Relaxed structures: P63/mmc ZrNi3(10-10) on Fm-3m TiC(100)

3 cells of ZrNi3(10-10) on 7 of TiC(100), with [1-21-3] along [01-3]; the film is strained by +1.2% and −3.5% in the plane and +1.3% along its normal. The learned potential PET-MAD placed the film on the substrate, for up to three pairs of terminations. DFT then relaxed up to 6 Å on each side of the interface, with the rest of the substrate held and the rest of the film rigid, and the same atoms of each slab alone.

The interface (42 C, 54 Ni, 42 Ti and 18 Zr atoms), relaxed in r2SCAN+rVV10:
156
Lattice="3.0589 6.1178 0 -9.1767 3.0589 0 0 0 38.4" pbc="T T F"
C -0.001 0 6.731
C -6.119 3.059 6.731
C -3.06 3.059 6.731
C -0.001 3.059 6.731
C -6.119 6.118 6.731
C -3.06 6.118 6.731
C -0.001 6.118 6.731
Ti -4.59 1.53 6.832
Ti -1.531 1.53 6.832
Ti -7.649 4.589 6.832
Ti -4.59 4.589 6.832
Ti -1.531 4.589 6.832
Ti 1.528 4.589 6.832
Ti -4.59 7.648 6.832
Ti -0.001 0.002 8.921
C -1.531 1.529 8.905
Ti -6.119 3.061 8.921
Ti -3.06 3.061 8.921
Ti -0.001 3.061 8.921
C -7.649 4.588 8.905
C -4.59 4.588 8.905
C -1.531 4.588 8.905
C 1.528 4.588 8.905
Ti -6.119 6.12 8.921
Ti -3.06 6.12 8.921
Ti -0.001 6.12 8.921
C -4.59 7.647 8.905
C -1.531 7.647 8.905
Ti -4.589 1.532 11.066
Ti -1.53 1.532 11.066
C -6.118 3.058 11.058
C -3.059 3.058 11.058
C 0 3.058 11.058
Ti -7.648 4.591 11.066
Ti -4.589 4.591 11.066
Ti -1.53 4.591 11.066
Ti 1.528 4.591 11.066
C -6.118 6.117 11.058
C -3.059 6.117 11.058
C 0 6.117 11.058
C 3.058 6.117 11.058
Ti -4.589 7.649 11.066
Ti -0.006 0.003 13.212
Ti -6.119 3.058 13.203
Ti -3.052 3.054 13.212
Ti -0.002 3.064 13.222
C -7.653 4.594 13.238
C -4.589 4.586 13.233
C -1.524 4.587 13.239
C 1.527 4.593 13.244
Ti -6.128 6.126 13.201
Ti -3.05 6.117 13.206
Ti 0 6.116 13.224
C -1.526 7.645 13.227
C -4.592 7.651 13.228
C -1.53 1.532 13.254
Ti -7.648 4.598 15.338
Ti -4.597 4.592 15.302
Ti -4.588 7.646 15.32
C 0 0.008 15.405
Ti -1.521 1.527 15.373
C -6.124 3.067 15.365
C -3.058 3.062 15.405
C 0.008 3.052 15.43
Ti -1.533 4.58 15.378
Ti 1.528 4.601 15.375
C -6.115 6.116 15.367
C -3.071 6.111 15.357
C 0.007 6.127 15.431
Ti -1.525 7.643 15.351
Ti -6.12 3.035 17.403
Ti -6.095 6.142 17.409
Ti -3.056 6.114 17.4
C -4.625 1.551 17.538
Ti -9.131 3.048 17.461
Ti -3.108 3.054 17.46
Ti 0.031 3.078 17.509
Ti -0.043 6.137 17.526
C -1.527 4.595 17.605
C 1.525 4.606 17.705
C -4.577 7.648 17.704
C -1.548 1.532 17.817
C -7.63 4.561 17.793
C -4.619 4.577 17.841
Ni -6.224 4.629 19.282
Ni -2.453 7.588 19.306
Ni -2.067 5.061 19.424
Ni -1.633 2.644 19.486
Ni -4.399 6.138 19.54
Ni 1.784 6.414 19.459
Ni -6.807 7.102 19.477
Ni 0.725 1.903 19.778
Zr -4.79 8.566 20.198
Zr -4.05 3.635 20.275
Ni -0.385 7.111 20.311
Zr 0.139 4.513 20.368
Zr -6.43 5.603 21.713
Zr -2.49 6.515 21.743
Zr -1.318 1.487 21.764
Ni -5.954 3 21.94
Ni -1.917 3.999 21.905
Ni 2.234 5.074 21.885
Ni -3.698 2.286 22.607
Ni -8.195 3.714 22.597
Ni -0.084 5.75 22.628
Ni 0.407 3.361 22.656
Ni -4.167 4.66 22.681
Ni -4.715 7.467 22.657
Ni -1.653 2.831 24.03
Ni -6.197 4.214 24.034
Ni -2.111 5.218 24.028
Ni 1.98 6.244 24.021
Ni -6.74 6.914 24.019
Ni -2.663 7.923 24.038
Ni -3.918 3.519 24.758
Ni 0.161 4.539 24.758
Ni -4.937 8.617 24.758
Zr 0.672 1.99 24.88
Zr -4.426 6.069 24.88
Zr -0.348 7.088 24.88
Zr -5.957 3.01 26.391
Zr -1.878 4.029 26.391
Zr 2.2 5.049 26.391
Ni -1.368 1.48 26.514
Ni -6.466 5.559 26.514
Ni -2.388 6.579 26.514
Ni -3.642 2.165 27.231
Ni 0.436 3.185 27.231
Ni -8.271 3.854 27.231
Ni -4.193 4.874 27.231
Ni -0.114 5.894 27.231
Ni -4.662 7.263 27.231
Ni -1.601 2.667 28.636
Ni -6.234 4.373 28.635
Ni -2.155 5.393 28.635
Ni 1.923 6.412 28.635
Ni -6.699 6.746 28.636
Ni -2.621 7.765 28.636
Ni 0.672 1.991 29.344
Ni -4.426 6.069 29.344
Ni -0.348 7.089 29.344
Zr -3.919 3.52 29.511
Zr 0.16 4.539 29.511
Zr -4.938 8.618 29.511
Zr -1.368 1.48 30.982
Zr -6.466 5.559 30.982
Zr -2.388 6.578 30.982
Ni -5.955 3.01 31.115
Ni -1.877 4.03 31.115
Ni 2.202 5.05 31.115
Ni -3.682 2.319 31.738
Ni 0.397 3.339 31.738
Ni -8.229 3.698 31.739
Ni -4.151 4.718 31.739
Ni -0.072 5.738 31.739
Ni -4.701 7.417 31.738

The strained slab of P63/mmc ZrNi3(10-10) alone (54 Ni and 18 Zr atoms), relaxed in r2SCAN+rVV10:
72
Lattice="3.0589 6.1178 0 -9.1767 3.0589 0 0 0 25.6" pbc="T T F"
Ni -1.688 2.599 6.643
Ni -6.302 4.265 6.643
Ni -2.224 5.285 6.643
Ni 1.855 6.305 6.642
Ni -6.786 6.677 6.643
Ni -2.708 7.697 6.643
Ni 0.593 1.903 7.174
Ni -4.505 5.981 7.177
Ni -0.426 7.001 7.176
Zr -3.995 3.432 7.488
Zr 0.084 4.452 7.488
Zr -5.015 8.531 7.488
Zr -1.446 1.393 8.879
Zr -6.545 5.472 8.879
Zr -2.465 6.492 8.88
Ni -6.034 2.923 9.088
Ni -1.956 3.942 9.088
Ni 2.123 4.962 9.088
Ni -3.759 2.241 9.81
Ni 0.319 3.261 9.81
Ni -8.31 3.604 9.81
Ni -4.231 4.624 9.81
Ni -0.152 5.644 9.81
Ni -4.779 7.339 9.81
Ni -1.722 2.743 11.199
Ni -6.269 4.122 11.199
Ni -2.19 5.142 11.199
Ni 1.888 6.162 11.199
Ni -6.82 6.821 11.199
Ni -2.741 7.841 11.199
Ni -3.996 3.432 11.924
Ni 0.083 4.452 11.924
Ni -5.016 8.53 11.924
Zr 0.593 1.903 12.046
Zr -4.505 5.982 12.046
Zr -0.426 7.002 12.046
Zr -6.035 2.923 13.557
Zr -1.956 3.942 13.557
Zr 2.122 4.962 13.557
Ni -1.446 1.393 13.679
Ni -6.545 5.472 13.679
Ni -2.466 6.492 13.679
Ni -3.72 2.078 14.396
Ni 0.358 3.098 14.396
Ni -8.35 3.768 14.397
Ni -4.271 4.787 14.397
Ni -0.192 5.807 14.397
Ni -4.74 7.176 14.396
Ni -1.679 2.58 15.802
Ni -6.312 4.286 15.801
Ni -2.234 5.306 15.801
Ni 1.845 6.326 15.801
Ni -6.778 6.659 15.802
Ni -2.699 7.679 15.802
Ni 0.593 1.904 16.509
Ni -4.505 5.982 16.509
Ni -0.426 7.002 16.509
Zr -3.997 3.433 16.676
Zr 0.082 4.452 16.676
Zr -5.016 8.531 16.676
Zr -1.446 1.393 18.148
Zr -6.545 5.472 18.148
Zr -2.466 6.491 18.148
Ni -6.034 2.924 18.28
Ni -1.955 3.943 18.28
Ni 2.123 4.963 18.28
Ni -3.76 2.232 18.903
Ni 0.319 3.252 18.903
Ni -8.308 3.611 18.904
Ni -4.229 4.631 18.904
Ni -0.151 5.651 18.904
Ni -4.78 7.331 18.903

The interface (42 C, 54 Ni, 42 Ti and 18 Zr atoms), relaxed in r2SCAN+rVV10:
156
Lattice="3.0589 6.1178 0 -9.1767 3.0589 0 0 0 38.4" pbc="T T F"
C -0.001 0 6.628
C -6.119 3.059 6.628
C -3.06 3.059 6.628
C -0.001 3.059 6.628
C -6.119 6.118 6.628
C -3.06 6.118 6.628
C -0.001 6.118 6.628
Ti -4.59 1.53 6.728
Ti -1.531 1.53 6.728
Ti -7.649 4.589 6.728
Ti -4.59 4.589 6.728
Ti -1.531 4.589 6.728
Ti 1.528 4.589 6.728
Ti -4.59 7.648 6.728
Ti -0.001 0.002 8.818
C -1.531 1.529 8.801
Ti -6.119 3.061 8.818
Ti -3.06 3.061 8.818
Ti -0.001 3.061 8.818
C -7.649 4.588 8.801
C -4.59 4.588 8.801
C -1.531 4.588 8.801
C 1.528 4.588 8.801
Ti -6.119 6.12 8.818
Ti -3.06 6.12 8.818
Ti -0.001 6.12 8.818
C -4.59 7.647 8.801
C -1.531 7.647 8.801
Ti -4.589 1.532 10.962
Ti -1.53 1.532 10.962
C -6.118 3.058 10.954
C -3.059 3.058 10.954
C 0 3.058 10.954
Ti -7.648 4.591 10.962
Ti -4.589 4.591 10.962
Ti -1.53 4.591 10.962
Ti 1.528 4.591 10.962
C -6.118 6.117 10.954
C -3.059 6.117 10.954
C 0 6.117 10.954
C 3.058 6.117 10.954
Ti -4.589 7.649 10.962
C -4.59 1.535 13.127
C -1.53 1.527 13.121
Ti -6.119 3.062 13.116
Ti -3.06 3.065 13.105
Ti -0.001 3.054 13.106
C -7.648 4.585 13.134
C -4.59 4.595 13.131
C -1.529 4.593 13.122
C 1.529 4.586 13.128
Ti -6.118 6.117 13.116
Ti -3.062 6.125 13.113
Ti 0 6.118 13.111
C -4.589 7.649 13.133
Ti -6.117 9.172 13.113
Ti -4.593 1.538 15.245
Ti -1.537 1.509 15.243
C -3.058 3.074 15.248
Ti -1.522 4.609 15.243
Ti 1.532 4.579 15.248
C -0.001 3.046 15.256
C -6.12 3.071 15.313
Ti -7.649 4.572 15.263
Ti -4.589 4.611 15.263
C -6.119 6.111 15.315
C -3.052 6.137 15.305
C -0.001 6.117 15.29
C 3.052 6.102 15.307
Ti -4.59 7.651 15.263
Ti -0.033 3.013 17.27
Ti -3.034 3.099 17.256
C -1.548 1.524 17.43
Ti -6.111 3.091 17.394
C -1.513 4.592 17.439
Ti -6.124 6.094 17.399
Ti 0 6.118 17.399
Ti 3.019 6.082 17.392
Ti -3.019 6.162 17.39
C -4.559 1.588 17.483
C 1.5 4.536 17.493
C -7.68 4.572 17.529
C -4.561 4.61 17.496
C -4.587 7.652 17.507
Ni -1.468 1.78 19.287
Ni -1.666 4.29 19.287
Ni -7.992 4.358 19.422
Ni -4.253 4.821 19.367
Zr -4.106 2.128 19.665
Zr 1.071 4.008 19.674
Zr -4.59 7.675 19.729
Ni -0.105 6.067 20.043
Ni -2.443 6.168 20.424
Ni -6.003 3.482 20.476
Ni -6.17 5.737 20.484
Ni 2.354 6.081 20.515
Ni -3.778 3.929 21.685
Ni 0.869 2.269 21.751
Ni -7.884 2.984 21.888
Ni -4.256 6.274 21.915
Ni -3.181 1.257 21.957
Ni 0.347 4.965 22.005
Zr -1.449 3.107 22.51
Zr -5.545 2.044 22.65
Ni -6.038 4.611 22.644
Ni -1.96 5.609 22.646
Ni -0.926 0.604 22.73
Zr -6.542 7.194 22.669
Zr -8.066 4.143 24.223
Zr -3.992 5.104 24.208
Ni -3.467 2.586 24.279
Ni 0.569 3.608 24.291
Zr 0.073 6.161 24.269
Ni -4.505 7.682 24.313
Ni -1.214 1.903 25.03
Ni -5.758 3.272 25.031
Ni -1.679 4.292 25.031
Ni 2.399 5.311 25.031
Ni -6.312 5.981 25.03
Ni -2.233 7.001 25.03
Ni -3.252 1.394 26.439
Ni 0.826 2.414 26.439
Ni -7.797 2.763 26.44
Ni -3.718 3.783 26.44
Ni 0.36 4.802 26.44
Ni -4.272 6.492 26.439
Ni -5.524 2.079 27.157
Ni -1.446 3.099 27.157
Ni -6.544 7.177 27.157
Zr -0.935 0.55 27.26
Zr -6.033 4.628 27.26
Zr -1.955 5.648 27.26
Zr -3.484 2.59 28.823
Zr 0.595 3.61 28.823
Zr -4.504 7.688 28.823
Ni -8.073 4.119 28.878
Ni -3.994 5.139 28.878
Ni 0.084 6.158 28.878
Ni -1.167 1.768 29.602
Ni -5.799 3.412 29.602
Ni -1.721 4.432 29.602
Ni 2.358 5.451 29.602
Ni -6.266 5.846 29.602
Ni -2.187 6.866 29.602
Ni -3.207 1.213 31.055
Ni 0.871 2.233 31.055
Ni -7.836 2.947 31.054
Ni -3.758 3.967 31.054
Ni 0.321 4.986 31.054
Ni -4.227 6.311 31.055
Ni -0.934 0.548 31.639
Ni -6.032 4.627 31.639
Ni -1.954 5.647 31.639
Zr -5.521 2.081 31.816
Zr -1.443 3.101 31.816
Zr -6.541 7.179 31.816

The strained slab of P63/mmc ZrNi3(10-10) alone (54 Ni and 18 Zr atoms), relaxed in r2SCAN+rVV10:
72
Lattice="3.0589 6.1178 0 -9.1767 3.0589 0 0 0 25.6" pbc="T T F"
Zr -3.487 2.593 6.713
Zr 0.592 3.612 6.713
Zr -4.506 7.69 6.713
Ni -8.075 4.121 6.911
Ni -3.997 5.141 6.911
Ni 0.082 6.16 6.911
Ni -1.172 1.726 7.483
Ni -5.802 3.458 7.483
Ni -1.724 4.477 7.483
Ni 2.355 5.497 7.483
Ni -6.27 5.805 7.483
Ni -2.192 6.824 7.483
Ni -3.21 1.262 8.94
Ni 0.869 2.282 8.94
Ni -7.844 2.901 8.941
Ni -3.766 3.921 8.941
Ni 0.313 4.941 8.94
Ni -4.229 6.36 8.94
Ni -0.939 0.552 9.662
Zr -5.527 2.082 9.712
Zr -1.448 3.101 9.712
Ni -6.037 4.631 9.662
Ni -1.958 5.65 9.662
Zr -6.547 7.18 9.712
Zr -8.076 4.121 11.274
Zr -3.998 5.14 11.274
Zr 0.081 6.16 11.274
Ni -3.488 2.591 11.377
Ni 0.591 3.611 11.377
Ni -4.508 7.69 11.377
Ni -1.216 1.906 12.096
Ni -5.761 3.275 12.097
Ni -1.682 4.295 12.097
Ni 2.397 5.315 12.097
Ni -6.314 5.985 12.096
Ni -2.236 7.004 12.096
Ni -3.255 1.398 13.505
Ni 0.824 2.417 13.505
Ni -7.799 2.767 13.506
Ni -3.721 3.786 13.506
Ni 0.358 4.806 13.506
Ni -4.274 6.496 13.505
Ni -5.527 2.083 14.223
Ni -1.448 3.102 14.223
Ni -6.546 7.181 14.223
Zr -0.938 0.553 14.326
Zr -6.036 4.632 14.326
Zr -1.958 5.651 14.326
Zr -3.487 2.594 15.889
Zr 0.592 3.613 15.889
Ni -8.075 4.122 15.944
Ni -3.997 5.142 15.944
Ni 0.082 6.162 15.944
Zr -4.506 7.692 15.889
Ni -1.17 1.771 16.668
Ni -5.802 3.415 16.668
Ni -1.723 4.435 16.668
Ni 2.355 5.455 16.668
Ni -6.268 5.85 16.668
Ni -2.189 6.87 16.668
Ni -3.21 1.217 18.121
Ni 0.869 2.236 18.121
Ni -7.839 2.95 18.12
Ni -3.76 3.97 18.12
Ni 0.318 4.99 18.12
Ni -4.229 6.315 18.121
Ni -0.936 0.552 18.705
Ni -6.035 4.631 18.705
Ni -1.956 5.65 18.705
Zr -5.524 2.085 18.882
Zr -1.445 3.104 18.882
Zr -6.543 7.183 18.882
